Relaxed structures from a DFT study of these cases:
- Sn on Ga's site with added H near the interface of amorphous Al2O3 on amorphous InGaZnO4
- Sn on Ga's site near the interface of amorphous Al2O3 on amorphous InGaZnO4

They can include metastable forms and reference structures, such as a clean host or a free molecule. Learned potentials proposed many of the starting structures, and made any amorphous part.

A periodic cell (Al52Ga19In20O158SnZn20, net moment 1 μB), relaxed in r2SCAN:
270
Lattice="11 0 0 0 11 0 0 0 25.6374" pbc="T T T"
O 7.572 9.467 0.2
O 0.277 9.899 0.217
Ga 8.296 3.745 0.304
In 2.566 3.93 0.493
Zn 6.956 0.241 0.671
Zn 3.547 0.527 0.681
O 5.704 7.168 0.65
In 9.409 9.068 1.029
Ga 5.688 5.281 1.065
O 8.971 5.314 1.091
In 3.574 7.497 1.069
O 1.385 7.704 1.121
O 5.829 3.205 1.167
In 10.95 6.125 1.173
O 3.835 5.368 1.308
O 3.073 2.185 1.648
O 9.076 2.64 1.583
Zn 10.977 2.872 1.622
O 3.346 9.796 1.588
O 0.41 0.952 1.715
Zn 1.468 9.632 1.818
O 0.947 4.432 2.167
O 5.822 0.265 2.337
O 8.789 10.589 2.42
O 9.639 7.534 2.522
Ga 5.796 2.096 2.566
O 6.398 5.513 2.848
Zn 8.463 5.794 2.967
Ga 10.364 0.281 3.053
O 4.301 7.67 3.071
Ga 2.822 2.004 3.44
Zn 8.856 2.859 3.488
O 0.403 9.719 3.469
In 4.263 9.852 3.49
O 1.045 6.694 3.666
O 7.166 2.07 3.808
O 4.585 2.659 3.891
Zn 4.988 4.662 3.938
Ga 10.743 7.974 3.944
Ga 1.324 4.856 3.955
In 7.36 10.887 4.076
O 2.905 0.347 4.174
O 9.439 4.525 4.205
Zn 2.867 7.096 4.229
In 6.057 7.281 4.253
O 10.132 1.462 4.437
O 1.649 3.002 4.412
O 6.034 9.336 4.424
O 3.22 5.177 4.558
O 7.946 6.803 4.982
Zn 1.578 10.173 5.031
O 2.929 8.805 5.093
Ga 5.69 2.389 5.484
O 6.215 4.172 5.51
O 8.739 10.063 5.451
Zn 0.083 3.008 5.666
O 10.68 8.165 5.746
O 6.476 0.818 5.869
O 0.86 4.947 5.881
In 8.422 4.876 5.983
O 5.076 6.822 6.108
In 9.732 0.601 6.403
In 2.759 4.067 6.368
In 8.664 8.201 6.515
O 4.112 2.408 6.635
Zn 0.35 6.59 6.722
O 0.822 10.796 6.726
O 9.492 2.784 6.813
In 3.857 8.287 6.896
Zn 2.669 0.939 7.078
Zn 5.72 5.308 7.124
O 1.428 2.59 7.217
O 4.104 10.397 7.246
O 9.487 6.291 7.325
O 1.744 7.718 7.637
In 6.389 10.801 7.62
O 7.059 8.781 7.754
O 7.395 4.589 7.853
Ga 0.8 9.334 7.894
O 4.059 4.635 8.047
O 8.459 0.481 8.086
In 8.088 2.629 8.494
O 6.104 1.916 8.61
Ga 4.413 2.645 8.567
O 10.136 9.089 8.681
In 0.325 3.118 8.913
Zn 8.708 5.577 8.978
O 4.221 8.289 8.999
O 3.296 1.16 9.073
Ga 3.885 10.218 9.135
O 1.974 9.781 9.352
O 10.981 1.184 9.605
O 9.483 3.838 9.612
Zn 2.222 7.71 9.644
In 6.343 8.162 9.623
O 5.692 10.439 9.683
Ga 4.296 5.248 9.836
O 5.933 6.066 9.882
In 9.393 10.927 9.921
O 1.793 4.021 10.057
Zn 1.676 0.522 10.154
O 8.343 7.086 10.163
Ga 9.986 7.943 10.22
O 4.484 3.437 10.338
O 0.513 6.974 10.442
Zn 6.17 1.218 10.52
O 8.1 1.515 10.541
O 3.238 6.449 10.788
Ga 2.911 3.051 11.285
O 9.806 9.439 11.343
Zn 7.12 5.784 11.43
O 2.191 1.443 11.73
In 9.211 2.795 11.748
In 1.197 5.385 11.675
O 5.9 8.648 11.722
O 3.369 9.367 11.839
Ga 4.241 7.56 11.956
O 5.255 1.231 12.198
O 10.952 3.712 12.26
O 8.067 4.465 12.331
Zn 4.987 10.357 12.38
O 2.889 4.322 12.578
O 5.671 6.402 12.748
O 10.129 1.068 12.804
Ga 0.949 1.265 13.072
O 8.521 7.733 13.249
Ga 9.855 9.033 13.155
Ga 2.304 9.11 13.355
Zn 4.367 5.001 13.506
O 3.27 7.376 13.52
O 0.572 8.296 13.467
Sn 6.649 8.057 13.614
Ga 5.932 2.044 13.67
O 0.59 5.628 13.695
O 7.785 2.186 13.772
O 1.561 10.759 13.923
O 5.86 3.841 13.983
Al 7.729 4.095 14.034
O 6.181 10.011 14.047
Al 0.05 4.007 14.066
O 1.006 2.543 14.34
Al 0.637 7.007 14.699
O 9.53 9.963 14.69
In 9.288 1.066 14.815
O 9.419 3.85 14.832
O 7.437 5.618 15.042
O 3.134 9.239 15.14
O 5.292 1.399 15.328
O 4.102 5.687 15.412
Al 3.629 7.507 15.377
O 5.682 7.569 15.37
Al 6.149 10.854 15.619
O 10.228 7.239 15.704
Al 1.957 10.439 15.665
O 1.97 6.78 15.78
O 3.066 3.394 15.857
Al 5.803 5.681 15.902
Al 1.401 2.521 16.095
O 0.655 4.263 16.12
Al 2.442 5.044 16.114
Al 8.659 6.48 16.057
O 7.768 0.296 16.201
Al 9.834 8.975 16.164
O 2.244 0.999 16.324
Al 4.59 2.719 16.399
O 8.165 8.22 16.37
O 0.504 9.65 16.39
O 10.524 1.877 16.456
Al 9.812 3.575 16.667
O 5.751 4.058 16.77
O 5.529 9.741 16.828
Al 6.509 8.204 16.985
O 8.069 2.785 17.237
O 8.907 5.128 17.202
O 3.933 7.664 17.338
O 6.625 6.354 17.431
Al 7.273 4.293 17.645
O 2.734 10.173 17.733
Al 7.866 1.126 17.76
O 4.298 1.91 17.927
O 2.514 5.203 17.884
Al 4.186 9.309 17.874
O 1.525 2.568 18.078
Al 1.001 9.579 18.096
Al 2.631 1.053 18.159
Al 2.714 6.869 18.366
O 10.299 3.498 18.505
O 10.148 9.079 18.5
Al 1.137 4.296 18.643
O 1.357 7.946 18.596
O 6.476 0.517 18.668
O 9.304 0.789 18.731
Al 10.866 1.779 18.654
O 0.846 0.195 18.841
O 6.747 8.485 18.75
O 0.1 5.737 18.882
Al 9.446 5.029 19.226
Al 7.195 6.764 19.178
Al 10.678 7.423 19.274
O 7.467 4.71 19.356
O 8.931 6.818 19.351
Al 5.11 1.498 19.481
Al 9.463 10.283 19.642
O 4.549 9.335 19.653
Al 6.374 9.959 19.813
O 3.327 0.888 19.902
O 3.45 6.73 19.97
O 1.857 4.237 20.352
O 5.94 6.368 20.373
O 0.422 1.905 20.458
O 5.977 2.786 20.46
O 7.988 10.17 20.524
Al 0.96 0.188 20.721
Al 6.143 4.602 20.8
Al 4.84 7.75 20.759
O 2.058 9.749 20.847
O 5.556 0.339 20.894
O 9.771 4.688 20.949
O 0.097 7.462 21.002
Al 3.747 10.462 20.958
Al 2.939 5.458 21.071
O 10.438 10.338 21.07
Al 1.284 2.988 21.481
O 6.199 8.762 21.475
O 4.366 4.551 21.639
Al 6.59 1.641 21.824
Al 0.053 5.768 21.818
Al 1.657 8.161 21.771
O 3.606 8.243 22.014
Al 7.587 9.602 22.149
O 8.257 2.324 22.247
O 1.819 6.273 22.166
O 7.181 4.835 22.307
Al 8.865 4.178 22.393
O 0.987 0.453 22.535
O 2.68 2.439 22.497
O 0.439 3.972 22.643
O 3.858 10.919 22.766
Al 4.131 3.349 22.919
Al 10.599 10.221 22.867
O 6.98 0.088 23.017
O 9.058 9.061 22.993
O 5.601 2.382 23.128
O 9.777 5.922 23.091
Al 2.459 0.84 23.308
O 0.762 8.843 23.268
O 5.018 6.422 23.596
Al 4.14 7.894 23.636
Al 6.572 5.744 23.709
Al 5.34 10.813 23.748
Al 9.272 7.444 23.762
Al 8.696 1.707 23.869
O 9.989 0.516 24.18
O 9.307 3.527 24.199
O 7.572 7.15 24.187
Al 0.092 3.931 24.333
O 5.351 9.107 24.253
O 4.05 3.459 24.684
O 2.823 8.03 24.761
O 2.147 0.524 24.967
Al 5.704 2.624 25.02
Al 1.04 8.375 25.004
O 6.69 4.592 25.095
O 5.19 0.796 25.231
O 7.493 1.939 25.173
O 0.989 5.143 25.215
O 10.265 7.644 25.221
Al 6.554 8.207 25.198
O 0.582 2.565 25.329
Al 0.438 0.731 25.489

A periodic cell (Al52Ga19In20O158SnZn20, charge +1), relaxed in r2SCAN:
270
Lattice="11 0 0 0 11 0 0 0 25.6374" pbc="T T T"
O 7.571 9.483 0.223
O 0.277 9.92 0.243
Ga 8.299 3.76 0.312
In 2.573 3.951 0.503
Zn 6.949 0.257 0.679
Zn 3.544 0.545 0.681
O 5.701 7.19 0.66
In 9.41 9.089 1.049
Ga 5.692 5.304 1.073
O 8.969 5.336 1.094
In 3.574 7.515 1.084
O 1.389 7.724 1.141
O 5.849 3.233 1.171
In 10.95 6.145 1.17
O 3.839 5.387 1.327
O 9.088 2.667 1.602
Zn 10.993 2.9 1.64
O 3.34 9.826 1.611
O 0.415 0.975 1.741
O 3.09 2.203 1.654
Zn 1.463 9.647 1.843
O 0.935 4.478 2.189
O 5.833 0.292 2.359
O 8.795 10.612 2.449
O 9.65 7.552 2.538
Ga 5.794 2.125 2.569
O 6.395 5.561 2.861
Zn 8.45 5.825 2.949
Ga 10.369 0.307 3.079
O 4.289 7.706 3.094
Ga 2.848 2.024 3.45
Zn 8.859 2.89 3.499
O 0.405 9.739 3.506
In 4.263 9.886 3.504
O 1.05 6.718 3.731
O 7.159 2.113 3.822
O 4.6 2.694 3.895
Zn 4.985 4.704 3.96
Ga 1.339 4.876 3.984
Ga 10.737 7.992 3.977
In 7.37 10.922 4.105
O 2.916 0.376 4.214
O 9.377 4.56 4.247
Zn 2.871 7.126 4.279
In 6.033 7.329 4.276
O 1.639 3.014 4.368
O 10.112 1.478 4.476
O 6.02 9.394 4.472
O 3.212 5.196 4.582
O 7.936 6.903 4.973
O 2.954 8.836 5.146
Zn 1.592 10.187 5.058
O 8.769 10.051 5.434
Ga 5.757 2.44 5.48
O 6.185 4.257 5.527
Zn 0.159 2.948 5.668
O 10.669 8.145 5.785
O 6.622 0.908 5.934
O 0.871 4.908 5.93
In 8.296 5.004 5.942
O 5.074 6.832 6.119
In 9.773 0.535 6.433
In 2.824 4.073 6.404
O 4.191 2.364 6.595
In 8.665 8.236 6.556
Zn 0.298 6.546 6.739
O 0.811 10.744 6.755
In 3.887 8.289 6.939
O 9.787 2.609 7.045
Zn 2.797 0.934 7.066
O 1.553 2.518 7.182
Zn 5.689 5.386 7.329
O 4.172 10.399 7.307
O 9.403 6.315 7.358
O 1.749 7.683 7.631
In 6.37 10.832 7.652
O 7.473 4.42 7.779
O 7.065 8.834 7.778
Ga 0.807 9.288 7.922
O 8.467 0.414 8.107
O 4.038 4.53 8.079
In 8.128 2.554 8.488
Ga 4.449 2.703 8.543
O 6.116 1.874 8.639
O 10.146 9.041 8.725
In 0.277 3.036 8.778
Zn 8.568 5.553 9.003
O 4.229 8.316 9.045
O 3.363 1.17 9.109
O 5.997 6.115 9.218
Ga 3.896 10.209 9.212
O 1.978 9.775 9.35
O 9.478 3.833 9.641
Zn 2.259 7.599 9.589
In 6.365 8.143 9.623
O 10.963 1.188 9.7
O 5.713 10.387 9.83
In 9.409 10.872 9.915
O 1.707 3.877 10.03
Zn 1.694 0.541 10.101
Ga 4.7 5.28 10.208
O 8.355 7.088 10.24
Ga 10.027 7.925 10.323
O 4.594 3.409 10.374
O 0.512 6.896 10.411
Zn 6.158 1.293 10.538
O 8.114 1.465 10.556
O 3.231 6.383 10.727
Ga 2.956 3.007 11.18
O 9.876 9.46 11.386
In 9.214 2.827 11.635
In 1.234 5.284 11.583
O 2.287 1.388 11.71
O 3.453 9.325 11.747
O 5.466 5.894 11.929
Zn 7.524 6.15 11.902
Ga 4.312 7.471 11.908
O 5.987 8.505 11.949
O 5.261 1.183 12.211
Zn 5.088 10.303 12.198
O 0.039 3.38 12.328
O 8.135 4.419 12.375
O 2.835 4.214 12.553
O 10.184 0.815 12.819
Ga 0.932 1.504 12.917
Ga 10.575 9.888 13.09
O 8.351 7.322 13.249
O 0.684 8.325 13.346
Ga 2.427 9.073 13.271
Zn 4.393 4.889 13.39
O 0.426 5.586 13.52
O 3.407 7.357 13.473
Ga 5.93 1.955 13.698
O 7.792 2.105 13.789
O 1.357 10.712 13.767
Sn 6.944 8.431 13.857
O 5.859 3.763 13.956
Al 7.72 3.99 14.039
Al 0.05 3.97 14.121
O 6.272 10.244 14.121
O 0.969 2.473 14.406
Al 0.596 6.986 14.51
O 9.415 9.905 14.537
O 9.405 3.784 14.848
In 9.273 1.073 14.882
O 7.387 5.481 15.066
O 3.094 9.264 15.057
O 4.112 5.666 15.332
Al 3.636 7.495 15.305
O 5.688 7.586 15.282
O 5.3 1.438 15.402
O 1.95 6.746 15.583
O 10.217 7.211 15.576
Al 1.872 10.439 15.558
Al 6.162 10.941 15.762
O 3.048 3.389 15.853
Al 5.78 5.659 15.886
Al 8.664 6.411 15.91
O 0.64 4.275 16.029
Al 9.803 8.927 15.97
Al 1.405 2.512 16.123
Al 2.43 5.052 16.05
O 8.104 8.193 16.172
O 7.819 0.273 16.289
O 2.209 0.959 16.285
O 0.42 9.664 16.316
Al 4.565 2.743 16.436
O 10.506 1.872 16.503
Al 9.789 3.575 16.683
O 5.711 4.072 16.811
O 5.505 9.715 16.82
Al 6.49 8.177 16.967
O 8.056 2.804 17.241
O 8.91 5.157 17.169
O 3.891 7.654 17.268
O 6.593 6.367 17.411
Al 7.266 4.329 17.626
O 2.695 10.145 17.711
Al 7.879 1.16 17.825
O 2.473 5.226 17.822
O 4.255 1.893 17.935
Al 4.147 9.289 17.857
Al 0.942 9.582 18.047
Al 2.601 1.011 18.149
O 1.522 2.576 18.052
Al 2.696 6.871 18.351
O 10.306 3.521 18.498
O 1.333 7.945 18.529
O 10.152 9.096 18.544
O 6.451 0.528 18.648
Al 10.864 1.792 18.66
Al 1.146 4.306 18.658
O 6.787 8.497 18.711
O 0.841 0.204 18.814
O 9.302 0.831 18.795
O 0.11 5.744 18.915
Al 9.449 5.045 19.238
Al 7.201 6.771 19.168
O 7.473 4.729 19.34
O 8.935 6.826 19.346
Al 10.676 7.44 19.278
Al 5.08 1.497 19.488
O 4.55 9.317 19.628
Al 9.464 10.299 19.665
Al 6.371 9.956 19.799
O 3.299 0.864 19.905
O 3.44 6.733 19.947
O 1.885 4.233 20.343
O 0.446 1.918 20.445
O 5.934 6.375 20.351
O 5.971 2.788 20.455
O 7.977 10.188 20.523
Al 0.976 0.195 20.713
Al 6.141 4.61 20.796
Al 4.836 7.75 20.753
O 2.052 9.74 20.846
O 5.542 0.335 20.882
O 9.768 4.696 20.959
O 0.097 7.478 21.006
Al 3.743 10.445 20.963
Al 2.943 5.469 21.07
O 10.442 10.368 21.083
Al 1.299 2.993 21.485
O 6.202 8.763 21.451
O 4.372 4.569 21.642
Al 6.587 1.645 21.826
Al 0.05 5.782 21.823
Al 1.649 8.172 21.779
O 3.612 8.251 22.01
Al 7.581 9.611 22.146
O 1.82 6.284 22.16
O 8.253 2.336 22.256
O 7.179 4.853 22.303
Al 8.859 4.188 22.4
O 0.999 0.472 22.529
O 2.694 2.453 22.504
O 0.452 3.984 22.643
O 3.858 10.922 22.771
Al 4.138 3.369 22.927
Al 10.604 10.245 22.873
O 6.969 0.096 23.009
O 9.056 9.08 22.996
O 5.603 2.394 23.132
O 9.782 5.94 23.099
Al 2.465 0.854 23.311
O 0.762 8.861 23.281
O 5.019 6.438 23.601
Al 4.141 7.91 23.641
Al 6.575 5.763 23.71
Al 9.276 7.465 23.769
Al 5.338 10.828 23.756
Al 8.706 1.727 23.877
O 10 0.536 24.189
O 9.315 3.543 24.204
O 7.575 7.169 24.194
Al 0.102 3.945 24.335
O 5.357 9.121 24.254
O 4.058 3.481 24.693
O 2.826 8.053 24.774
O 2.144 0.538 24.972
Al 5.713 2.646 25.024
Al 1.043 8.4 25.018
O 6.696 4.612 25.096
O 5.195 0.813 25.241
O 7.502 1.955 25.183
O 0.997 5.159 25.221
O 10.266 7.668 25.235
Al 6.557 8.224 25.206
O 0.587 2.586 25.348
Al 0.441 0.752 25.507

A periodic cell (Al52Ga19In20O158SnZn20, charge +1), relaxed in r2SCAN:
270
Lattice="11 0 0 0 11 0 0 0 25.6374" pbc="T T T"
O 7.576 9.483 0.223
O 0.277 9.913 0.233
Ga 8.3 3.756 0.316
In 2.574 3.951 0.502
Zn 6.952 0.256 0.684
Zn 3.547 0.545 0.679
O 5.699 7.186 0.652
Ga 5.693 5.302 1.078
O 8.968 5.334 1.093
In 3.574 7.515 1.085
O 1.389 7.72 1.136
In 9.413 9.087 1.053
O 5.849 3.23 1.176
In 10.951 6.14 1.173
O 3.839 5.386 1.327
O 3.084 2.203 1.648
O 9.088 2.666 1.607
Zn 10.994 2.889 1.641
O 3.344 9.818 1.598
O 0.41 0.964 1.737
Zn 1.466 9.649 1.835
O 0.935 4.47 2.186
O 5.831 0.291 2.357
O 9.648 7.545 2.538
O 8.794 10.604 2.459
Ga 5.802 2.123 2.577
O 6.396 5.562 2.865
Zn 8.448 5.819 2.949
Ga 10.368 0.304 3.086
O 4.298 7.704 3.094
Ga 2.847 2.028 3.445
Zn 8.863 2.885 3.508
O 0.405 9.733 3.496
In 4.275 9.886 3.49
O 1.055 6.715 3.715
O 7.165 2.103 3.827
O 4.599 2.691 3.896
Zn 4.985 4.703 3.966
Ga 1.344 4.873 3.98
Ga 10.742 7.985 3.97
In 7.376 10.927 4.124
O 2.918 0.369 4.181
O 9.363 4.562 4.253
Zn 2.874 7.126 4.274
In 6.034 7.329 4.292
O 1.638 3.011 4.371
O 10.114 1.476 4.483
O 6.025 9.395 4.473
O 3.211 5.196 4.582
O 7.932 6.905 4.998
Zn 1.599 10.195 5.036
O 2.955 8.838 5.136
Ga 5.729 2.439 5.498
O 6.173 4.251 5.531
O 8.773 10.071 5.465
Zn 0.143 2.958 5.671
O 10.666 8.139 5.773
O 6.6 0.911 5.944
O 0.862 4.915 5.915
In 8.284 4.998 5.951
O 5.067 6.833 6.132
In 2.809 4.073 6.408
In 9.773 0.556 6.469
O 4.164 2.359 6.608
In 8.671 8.249 6.571
Zn 0.295 6.547 6.73
O 0.833 10.762 6.736
In 3.878 8.299 6.932
O 9.744 2.634 7.035
Zn 2.757 0.943 7.088
O 1.521 2.539 7.19
O 4.161 10.403 7.315
Zn 5.665 5.385 7.35
O 9.408 6.315 7.378
O 1.744 7.688 7.624
In 6.353 10.838 7.664
O 7.441 4.426 7.785
O 7.045 8.836 7.777
Ga 0.819 9.303 7.894
O 8.439 0.423 8.13
O 4.016 4.529 8.083
In 8.095 2.556 8.51
Ga 4.414 2.707 8.573
O 10.119 9.058 8.623
O 6.08 1.872 8.67
In 0.255 3.064 8.796
Zn 8.563 5.515 8.998
O 4.2 8.321 9.043
O 3.334 1.163 9.116
Ga 3.876 10.219 9.219
O 5.951 6.109 9.256
O 1.957 9.769 9.355
O 10.95 1.15 9.576
O 9.444 3.819 9.648
Zn 2.25 7.606 9.589
In 6.31 8.144 9.603
O 5.692 10.368 9.861
O 1.684 3.927 10.022
In 9.372 10.923 9.959
Zn 1.654 0.535 10.107
Ga 9.993 7.906 10.13
O 8.316 7.081 10.195
Ga 4.652 5.282 10.252
O 4.53 3.414 10.401
O 0.488 6.933 10.404
Zn 6.127 1.281 10.571
O 8.08 1.494 10.583
O 3.208 6.412 10.761
Ga 2.864 3.03 11.202
O 9.819 9.39 11.287
In 1.186 5.34 11.63
O 2.197 1.407 11.7
In 9.224 2.823 11.707
Zn 7.509 6.179 11.823
O 3.442 9.316 11.815
O 5.454 5.916 11.968
Ga 4.268 7.483 11.975
O 5.976 8.481 12.057
O 5.249 1.203 12.26
O 10.968 3.67 12.276
Zn 5.052 10.314 12.309
O 8.117 4.49 12.372
O 2.818 4.25 12.557
O 10.13 1.038 12.778
Ga 0.955 1.267 13.035
O 8.53 7.661 13.119
Ga 9.953 8.995 13.074
Ga 2.352 9.094 13.324
Zn 4.361 4.894 13.404
O 3.306 7.329 13.511
O 0.612 8.27 13.474
Ga 5.933 2.028 13.715
O 0.534 5.63 13.675
O 7.782 2.172 13.789
Sn 6.926 8.424 13.923
O 1.565 10.737 13.873
O 5.875 3.847 14.035
Al 7.76 4.055 14.04
Al 0.058 3.99 14.067
O 6.293 10.261 14.133
O 0.99 2.506 14.345
O 9.428 9.896 14.574
Al 0.606 6.98 14.719
In 9.314 1.064 14.788
O 9.429 3.808 14.846
O 7.452 5.624 14.984
O 3.129 9.218 15.112
Al 3.635 7.484 15.331
O 5.666 7.578 15.269
O 5.333 1.463 15.415
O 4.118 5.67 15.357
Al 1.959 10.442 15.619
O 10.176 7.256 15.724
O 3.069 3.389 15.847
Al 5.819 5.625 15.823
O 1.973 6.768 15.763
Al 6.196 10.965 15.765
Al 1.407 2.507 16.088
O 0.664 4.256 16.099
Al 2.451 5.035 16.093
Al 8.602 6.467 16.087
O 8.039 8.269 16.143
Al 9.797 9.008 16.115
O 7.868 0.266 16.266
O 2.259 0.99 16.307
O 0.462 9.693 16.327
Al 4.583 2.754 16.44
O 10.531 1.857 16.462
Al 9.825 3.556 16.665
O 5.752 4.082 16.8
O 5.509 9.742 16.815
Al 6.437 8.185 16.973
O 8.073 2.773 17.245
O 8.908 5.105 17.187
O 6.693 6.376 17.345
O 3.978 7.652 17.316
Al 7.285 4.271 17.656
O 2.716 10.156 17.697
Al 7.911 1.133 17.808
O 4.288 1.925 17.949
O 2.531 5.201 17.865
Al 4.166 9.307 17.869
Al 0.976 9.589 18.039
O 1.534 2.564 18.067
Al 2.63 1.042 18.153
Al 2.722 6.869 18.342
O 10.125 9.086 18.442
O 10.312 3.496 18.501
O 1.353 7.954 18.528
O 6.475 0.516 18.639
Al 1.159 4.293 18.638
Al 10.884 1.781 18.668
O 6.771 8.481 18.709
O 0.852 0.187 18.828
O 9.326 0.809 18.786
O 0.118 5.734 18.858
Al 9.466 5.03 19.213
Al 7.208 6.759 19.159
Al 10.696 7.423 19.237
O 7.471 4.735 19.346
O 8.948 6.824 19.29
Al 5.111 1.498 19.488
O 4.558 9.329 19.636
Al 9.478 10.274 19.642
Al 6.38 9.95 19.801
O 3.327 0.867 19.897
O 3.434 6.744 19.959
O 1.863 4.239 20.348
O 5.932 6.373 20.335
O 0.449 1.901 20.455
O 5.989 2.791 20.455
O 7.996 10.158 20.509
Al 0.979 0.18 20.716
Al 6.139 4.611 20.803
Al 4.837 7.75 20.756
O 2.07 9.74 20.843
O 5.568 0.338 20.88
O 9.771 4.71 20.94
O 0.11 7.468 20.966
Al 3.756 10.452 20.963
Al 2.938 5.467 21.067
O 10.457 10.324 21.062
Al 1.29 2.993 21.485
O 6.208 8.76 21.45
O 4.368 4.562 21.634
Al 6.599 1.65 21.83
Al 0.052 5.785 21.812
Al 1.659 8.166 21.769
O 3.616 8.251 22.015
Al 7.587 9.608 22.143
O 1.817 6.281 22.163
O 8.265 2.34 22.255
O 7.185 4.856 22.301
Al 8.872 4.197 22.394
O 0.998 0.45 22.528
O 2.684 2.451 22.505
O 0.429 3.977 22.64
O 3.866 10.931 22.766
Al 4.135 3.364 22.925
Al 10.605 10.229 22.866
O 6.978 0.095 23.006
O 9.059 9.075 22.992
O 5.606 2.396 23.129
O 9.779 5.945 23.083
Al 2.463 0.847 23.309
O 0.759 8.841 23.27
O 5.022 6.434 23.587
Al 4.145 7.905 23.643
Al 6.578 5.759 23.713
Al 9.277 7.462 23.772
Al 5.346 10.829 23.755
Al 8.712 1.73 23.878
O 10 0.531 24.181
O 9.313 3.548 24.208
O 7.577 7.166 24.197
Al 0.101 3.938 24.338
O 5.362 9.12 24.252
O 4.058 3.478 24.691
O 2.828 8.046 24.771
O 2.146 0.533 24.969
Al 5.715 2.648 25.025
Al 1.044 8.389 25.013
O 6.693 4.607 25.097
O 5.198 0.813 25.238
O 7.505 1.954 25.183
O 0.996 5.153 25.218
O 10.266 7.661 25.234
Al 6.56 8.225 25.208
O 0.584 2.577 25.345
Al 0.44 0.744 25.502
